Relaxed surfaces of CsGeI3 (R3m)

Miller indices refer to the conventional cell with roughly a = 8.4 Å, c = 10.8 Å. A slab's termination, or an adsorbate's site, needn't be the most stable one. Unless it was free, the lattice is the bulk crystal's, which may come from another functional.

A (11-20) slab (4 Cs, 4 Ge and 12 I atoms), relaxed in r2SCAN:
20
Lattice="6.0652 0 0 0.3748 8.7008 0 0 0 33.1913" pbc="T T F"
I 3.191 6.008 8.525
Ge 3.181 8.183 10.132
I 0.429 8.644 10.187
Cs 6.228 4.614 10.623
I 3.15 2.424 12.246
I 3.338 6.847 12.526
Cs 0.014 0.121 14.43
Ge 3.051 4.063 14.442
I 0.249 4.405 14.542
I 3.144 2.12 16.374
I 3.331 6.47 16.817
I 0.061 0.054 18.65
Ge 3.238 8.414 18.75
Cs 0.202 4.472 18.761
I 3.15 2.497 20.665
I 3.338 6.775 20.946
Cs 6.041 0.263 22.568
I 0.242 4.293 23.004
Ge 2.994 3.833 23.059
I 3.004 1.657 24.667

A (11-20) slab (4 Cs, 4 Ge and 12 I atoms), relaxed in r2SCAN with the first 10 atoms held:
20
Lattice="6.0652 0 0 0.3748 8.7008 0 0 0 31.195" pbc="T T F"
I 3.137 2.227 12.412
I 3.325 6.578 12.488
I 0.064 0.013 14.561
Cs 6.236 4.328 14.561
Ge 3.171 8.381 14.561
I 3.325 6.578 16.634
I 3.137 2.227 16.71
Ge 2.983 4.031 18.783
I 0.252 4.363 18.783
Cs 6.424 8.679 18.783
I 2.782 2.057 8.187
I 2.996 6.241 8.357
Ge 2.731 4.042 9.945
Cs 6.165 8.618 10.073
I 6.141 4.243 10.446
I 3.035 1.884 21.154
I 3.235 6.443 21.467
Cs 6.157 4.052 22.507
Ge 3.232 8.56 23.156
I 0.464 8.686 23.519

A (10-14) slab (6 Cs, 6 Ge and 18 I atoms), relaxed in r2SCAN with the first 13 atoms held:
30
Lattice="8.4439 0 0 0 10.3964 0 0 0 31.2605" pbc="T T F"
Ge 0 1.74 12.919
Cs 0 7.067 13.266
I 4.222 7.052 13.352
I 2.149 3.685 14.598
I 6.295 3.685 14.598
Ge 4.222 5.279 15.457
Cs 4.222 0.209 15.804
I 0 0.194 15.89
I 2.073 7.223 17.136
I 6.371 7.223 17.136
Ge 0 8.817 17.995
Cs 0 3.747 18.342
I 4.222 3.732 18.428
I 4.222 10.388 8.216
Cs 0 10.117 8.828
I 2.151 6.905 9.468
I 6.293 6.905 9.468
Ge 4.222 8.519 10.254
I 0 3.352 10.683
Cs 4.222 3.6 11.021
I 2.089 0.109 12.15
I 6.355 0.109 12.15
I 2.176 0.392 19.645
I 6.268 0.392 19.645
Ge 4.222 1.975 20.506
Cs 4.222 7.224 20.523
I 0 7.514 21.155
I 2.064 4.14 22.105
I 6.38 4.14 22.105
Ge 0 5.582 23.055

A (21-31) slab (6 Cs, 6 Ge and 18 I atoms), relaxed in r2SCAN with the first 15 atoms held:
30
Lattice="6.0652 0 0 0.5621 13.7172 0 0 0 33.7142" pbc="T T F"
Ge 2.983 1.236 13.395
I 0.252 1.552 13.498
I 3.512 8.437 13.546
Cs 0.359 5.659 14.826
I 3.699 12.599 14.812
Ge 3.358 9.515 16.073
I 3.325 2.998 16.224
I 0.626 9.831 16.175
Cs 0.171 0.22 17.504
I 3.512 7.161 17.49
Ge 3.171 4.076 18.751
I 0.439 4.392 18.853
I 3.699 11.276 18.902
I 3.325 1.722 20.168
Cs 0.546 8.498 20.182
I 3.221 4.984 8.224
Cs 0.213 3.052 9.918
Ge 3.195 6.508 10.48
I 0.439 6.955 10.655
I 3.07 0.076 10.828
I 3.315 4.421 12.241
Cs 0.598 11.17 12.542
I 3.506 5.841 21.428
Ge 3.535 12.172 21.513
I 0.778 12.618 21.518
Cs 0.3 3.105 22.592
I 3.589 9.797 22.711
Ge 3.26 6.324 24.143
I 0.55 6.723 24.17
I 3.317 3.752 24.978

A (0001) slab (4 Cs, 4 Ge and 12 I atoms), relaxed in r2SCAN with the first 10 atoms held:
20
Lattice="8.4439 0 0 -4.2219 7.3126 0 0 0 28.6385" pbc="T T F"
Cs 0 4.875 11.798
I 2.073 1.197 11.874
I 6.371 1.197 11.874
I 4.222 4.919 11.874
Ge 0 0 13.232
Cs 4.222 2.438 15.407
I 0 2.482 15.482
I -2.073 6.072 15.482
I 2.073 6.072 15.482
Ge 0 4.875 16.84
I 4.222 0.024 8.189
I 2.132 3.644 8.189
I 6.312 3.644 8.189
Cs 0 0 8.464
Ge 4.222 2.438 9.437
Cs 0 0 18.559
I 4.222 0.082 19.238
I 2.182 3.615 19.238
I 6.262 3.615 19.238
Ge 4.222 2.438 20.556
